Relaxed structures from a DFT study of the etch step (*Si)SiF3 + HF(g) + NH3(g) → *SiH + NH3(g) + SiF4(g) (HF breaking the last Si-Si back bond, with NH3 as the proton's relay; once the site has reacted with 2 HF) on Si(100)-(2×1), with one H on each dimer atom

They can include metastable forms and reference structures, such as a clean host or a free molecule. Learned potentials proposed many of the starting structures, and made any amorphous part.

A slab (F4H29NSi56), relaxed in r2SCAN+rVV10 with the first 32 atoms held:
90
Lattice="10.8715 0 0 0 10.8715 0 0 0 27.5" pbc="T T F"
H 0.806 0.806 6.005
H 6.239 0.804 6
H 1.912 1.912 6.005
H 7.35 1.914 6
H 3.524 3.524 6.005
H 8.957 3.522 6
H 4.63 4.63 6.005
H 10.068 4.632 6
H 0.804 6.239 6
H 6.242 6.242 6.005
H 7.348 7.348 6.005
H 1.914 7.35 6
H 3.522 8.957 6
H 8.959 8.959 6.005
H 4.632 10.068 6
H 10.066 10.066 6.005
Si 0 0 6.928
Si 5.436 0 6.928
Si 2.718 2.718 6.928
Si 8.154 2.718 6.928
Si 0 5.436 6.928
Si 5.436 5.436 6.928
Si 2.718 8.154 6.928
Si 8.154 8.154 6.928
Si 4.077 1.359 8.287
Si 9.513 1.359 8.287
Si 1.359 4.077 8.287
Si 6.795 4.077 8.287
Si 4.077 6.795 8.287
Si 9.513 6.795 8.287
Si 1.359 9.513 8.287
Si 6.795 9.513 8.287
Si 8.132 0.022 9.64
Si 5.454 2.69 9.644
Si 8.174 5.413 9.623
Si 2.691 5.461 9.644
Si 0.025 8.124 9.639
Si 5.412 8.168 9.641
Si 2.728 0.006 9.666
Si -0.001 2.731 9.65
Si 4.087 4.092 10.916
Si 6.814 6.793 10.909
Si 9.527 9.517 10.907
Si 1.392 1.417 11.006
Si 9.499 4.063 11.037
Si 6.785 1.347 11.078
Si 1.348 6.784 11.088
Si 4.057 9.499 11.064
Si 5.477 5.41 12.219
Si 8.155 8.166 12.22
Si 0.016 10.856 12.241
Si 8.171 2.705 12.449
Si 2.783 2.814 12.356
Si 10.8 5.436 12.446
Si 2.704 8.149 12.483
Si 5.414 10.844 12.457
Si 4.217 6.743 13.648
Si 9.531 1.213 13.699
Si 4.029 1.4 13.75
Si 6.768 4.131 13.709
Si 9.42 6.889 13.719
Si 6.851 9.423 13.708
Si 1.268 3.994 13.757
Si 1.27 9.565 13.757
H 3.534 5.68 14.436
Si 0.424 2.115 14.912
Si 7.656 5.936 14.943
Si 5.952 7.634 14.937
Si 2.207 0.492 14.951
Si 10.335 8.659 14.978
Si 8.615 10.333 14.955
Si 5.424 2.758 15.058
Si 1.496 5.161 15.762
H 6.32 1.9 15.888
F 1.95 6.679 15.867
H 4.613 3.587 15.993
H 2.619 0.149 16.341
H 0.044 2.553 16.281
H 8.03 5.566 16.338
H 5.544 8.019 16.32
H 8.202 10.734 16.326
F 0.018 5.209 16.353
H 10.662 8.252 16.367
F 2.344 4.387 16.87
F 0.012 0.011 17.24
H 0.543 0.661 17.773
H 1.806 2.372 17.992
N 1.366 1.683 18.594
H 2.098 1.238 19.134
H 0.775 2.192 19.241

A slab (F4H29NSi56), relaxed in r2SCAN+rVV10 with the first 32 atoms held:
90
Lattice="10.8715 0 0 0 10.8715 0 0 0 27.5" pbc="T T F"
H 0.806 0.806 6.005
H 6.239 0.804 6
H 1.912 1.912 6.005
H 7.35 1.914 6
H 3.524 3.524 6.005
H 8.957 3.522 6
H 4.63 4.63 6.005
H 10.068 4.632 6
H 0.804 6.239 6
H 6.242 6.242 6.005
H 7.348 7.348 6.005
H 1.914 7.35 6
H 3.522 8.957 6
H 8.959 8.959 6.005
H 4.632 10.068 6
H 10.066 10.066 6.005
Si 0 0 6.928
Si 5.436 0 6.928
Si 2.718 2.718 6.928
Si 8.154 2.718 6.928
Si 0 5.436 6.928
Si 5.436 5.436 6.928
Si 2.718 8.154 6.928
Si 8.154 8.154 6.928
Si 4.077 1.359 8.287
Si 9.513 1.359 8.287
Si 1.359 4.077 8.287
Si 6.795 4.077 8.287
Si 4.077 6.795 8.287
Si 9.513 6.795 8.287
Si 1.359 9.513 8.287
Si 6.795 9.513 8.287
Si 8.126 0.023 9.638
Si 0.002 2.734 9.649
Si 5.452 2.689 9.647
Si 8.175 5.415 9.622
Si 2.694 5.453 9.646
Si 0.025 8.121 9.641
Si 5.412 8.173 9.641
Si 2.729 0.009 9.664
Si 4.081 4.082 10.929
Si 6.812 6.795 10.905
Si 9.52 9.517 10.899
Si 1.399 1.424 11.003
Si 9.504 4.067 11.033
Si 6.783 1.347 11.082
Si 1.349 6.773 11.086
Si 4.059 9.507 11.065
Si 5.48 5.407 12.213
Si 8.156 8.163 12.221
Si 0.01 10.866 12.216
Si 8.174 2.712 12.437
Si 2.784 2.802 12.385
Si 10.81 5.422 12.457
Si 2.705 8.146 12.465
Si 5.403 10.857 12.473
Si 4.215 6.742 13.635
Si 9.548 1.236 13.683
Si 6.765 4.119 13.696
Si 9.42 6.879 13.719
Si 6.838 9.419 13.706
Si 1.269 9.574 13.708
Si 4.037 1.406 13.809
Si 1.278 3.985 13.794
H 3.536 5.683 14.431
Si 0.435 2.1 14.945
Si 7.661 5.915 14.935
Si 5.959 7.612 14.925
Si 10.341 8.671 14.936
Si 8.622 10.343 14.905
Si 2.196 0.458 14.96
Si 5.402 2.822 15.099
F 1.825 6.825 15.632
Si 1.541 5.259 15.731
H 4.608 3.767 15.914
H 6.325 2.032 15.961
H 2.487 0.003 16.345
H 0.053 2.461 16.34
H 8.031 5.553 16.333
H 5.547 7.972 16.315
H 8.261 10.747 16.301
F 0.09 5.224 16.386
H 10.662 8.346 16.353
F 2.534 4.711 16.827
H 6.217 10.663 17.256
F 3.934 1.801 17.452
H 4.891 9.749 17.499
H 4.478 0.989 17.603
N 5.361 10.596 17.796
H 5.626 10.47 18.766

A slab (F4H29NSi56), relaxed in r2SCAN+rVV10 with the first 32 atoms held:
90
Lattice="10.8715 0 0 0 10.8715 0 0 0 27.5" pbc="T T F"
H 0.806 0.806 6.005
H 6.239 0.804 6
H 1.912 1.912 6.005
H 7.35 1.914 6
H 3.524 3.524 6.005
H 8.957 3.522 6
H 4.63 4.63 6.005
H 10.068 4.632 6
H 0.804 6.239 6
H 6.242 6.242 6.005
H 7.348 7.348 6.005
H 1.914 7.35 6
H 3.522 8.957 6
H 8.959 8.959 6.005
H 4.632 10.068 6
H 10.066 10.066 6.005
Si 0 0 6.928
Si 5.436 0 6.928
Si 2.718 2.718 6.928
Si 8.154 2.718 6.928
Si 0 5.436 6.928
Si 5.436 5.436 6.928
Si 2.718 8.154 6.928
Si 8.154 8.154 6.928
Si 4.077 1.359 8.287
Si 9.513 1.359 8.287
Si 1.359 4.077 8.287
Si 6.795 4.077 8.287
Si 4.077 6.795 8.287
Si 9.513 6.795 8.287
Si 1.359 9.513 8.287
Si 6.795 9.513 8.287
Si 8.13 0.022 9.64
Si 5.453 2.69 9.645
Si 10.87 2.734 9.649
Si 8.173 5.414 9.621
Si 2.692 5.458 9.645
Si 0.026 8.123 9.641
Si 5.413 8.168 9.641
Si 2.729 0.006 9.664
Si 4.086 4.09 10.922
Si 6.815 6.793 10.909
Si 9.525 9.518 10.905
Si 1.396 1.421 11
Si 9.497 4.067 11.034
Si 6.784 1.347 11.08
Si 1.348 6.777 11.09
Si 4.057 9.497 11.062
Si 5.479 5.41 12.221
Si 8.156 8.166 12.223
Si 0.018 10.864 12.228
Si 8.17 2.712 12.446
Si 2.78 2.811 12.363
Si 10.8 5.427 12.451
Si 2.707 8.143 12.479
Si 5.409 10.844 12.459
Si 9.541 1.228 13.688
Si 6.766 4.13 13.714
Si 4.225 6.745 13.651
Si 9.418 6.885 13.722
Si 6.844 9.421 13.708
Si 1.268 9.566 13.733
Si 4.031 1.399 13.761
Si 1.279 3.995 13.774
H 3.561 5.672 14.446
Si 2.203 0.477 14.945
Si 0.436 2.111 14.921
Si 7.655 5.935 14.949
Si 5.954 7.636 14.947
Si 8.619 10.342 14.925
Si 10.337 8.667 14.961
Si 5.431 2.753 15.069
F 1.818 6.831 15.565
Si 1.526 5.281 15.701
H 6.339 1.887 15.877
H 4.626 3.574 16.013
H 0.072 2.469 16.325
F 0.064 5.211 16.332
H 8.036 5.563 16.341
H 5.542 8.022 16.327
H 8.244 10.751 16.31
H 2.551 0.118 16.35
H 10.668 8.316 16.368
F 2.502 4.679 16.794
F 1.275 6.88 18.419
H 10.663 4.272 18.708
H 1.02 6.008 18.783
H 1.373 3.922 18.897
N 0.63 4.533 19.215
H 0.472 4.351 20.197

A slab (F4H29NSi56), relaxed in r2SCAN+rVV10 with the first 32 atoms held:
90
Lattice="10.8715 0 0 0 10.8715 0 0 0 27.5" pbc="T T F"
H 0.806 0.806 6.005
H 6.239 0.804 6
H 1.912 1.912 6.005
H 7.35 1.914 6
H 3.524 3.524 6.005
H 8.957 3.522 6
H 4.63 4.63 6.005
H 10.068 4.632 6
H 0.804 6.239 6
H 6.242 6.242 6.005
H 7.348 7.348 6.005
H 1.914 7.35 6
H 3.522 8.957 6
H 8.959 8.959 6.005
H 4.632 10.068 6
H 10.066 10.066 6.005
Si 0 0 6.928
Si 5.436 0 6.928
Si 2.718 2.718 6.928
Si 8.154 2.718 6.928
Si 0 5.436 6.928
Si 5.436 5.436 6.928
Si 2.718 8.154 6.928
Si 8.154 8.154 6.928
Si 4.077 1.359 8.287
Si 9.513 1.359 8.287
Si 1.359 4.077 8.287
Si 6.795 4.077 8.287
Si 4.077 6.795 8.287
Si 9.513 6.795 8.287
Si 1.359 9.513 8.287
Si 6.795 9.513 8.287
Si 8.127 0.022 9.639
Si 0.001 2.737 9.649
Si 5.446 2.692 9.647
Si 8.185 5.411 9.626
Si 2.691 5.455 9.648
Si 0.026 8.116 9.643
Si 5.413 8.17 9.637
Si 2.726 0.013 9.658
Si 4.071 4.081 10.935
Si 6.816 6.791 10.9
Si 9.52 9.511 10.898
Si 1.394 1.424 10.999
Si 9.525 4.077 11.05
Si 4.055 9.509 11.048
Si 6.778 1.349 11.076
Si 1.349 6.771 11.097
Si 5.477 5.411 12.208
Si 8.152 8.159 12.22
Si 0.009 10.863 12.209
Si 8.178 2.713 12.422
Si 2.763 2.804 12.391
Si 10.838 5.418 12.506
Si 2.7 8.166 12.454
Si 5.398 10.847 12.459
Si 4.218 6.77 13.611
Si 9.543 1.236 13.659
Si 6.779 4.128 13.685
Si 9.419 6.887 13.727
Si 6.833 9.417 13.699
Si 1.262 9.58 13.715
Si 4.008 1.38 13.78
Si 1.299 3.968 13.872
H 3.499 5.702 14.359
Si 7.65 5.929 14.939
Si 5.944 7.627 14.937
Si 10.318 8.695 14.936
Si 8.601 10.364 14.897
Si 2.174 0.465 14.976
Si 0.395 2.089 14.969
Si 5.42 2.775 15.03
F 1.616 6.859 15.391
Si 1.749 5.308 15.757
H 6.293 1.962 15.934
H 4.618 3.677 15.891
H 2.531 0.013 16.349
H 10.785 2.412 16.336
H 8.023 5.548 16.334
H 5.528 8.011 16.32
H 8.233 10.776 16.285
H 10.629 8.382 16.358
F 0.518 5.078 16.734
F 3.03 5.301 16.7
F 2.399 2.708 17.001
H 3.131 2.947 17.652
H 4.489 4.295 18.272
H 5.056 2.776 18.499
N 4.234 3.362 18.577
H 3.971 3.411 19.553
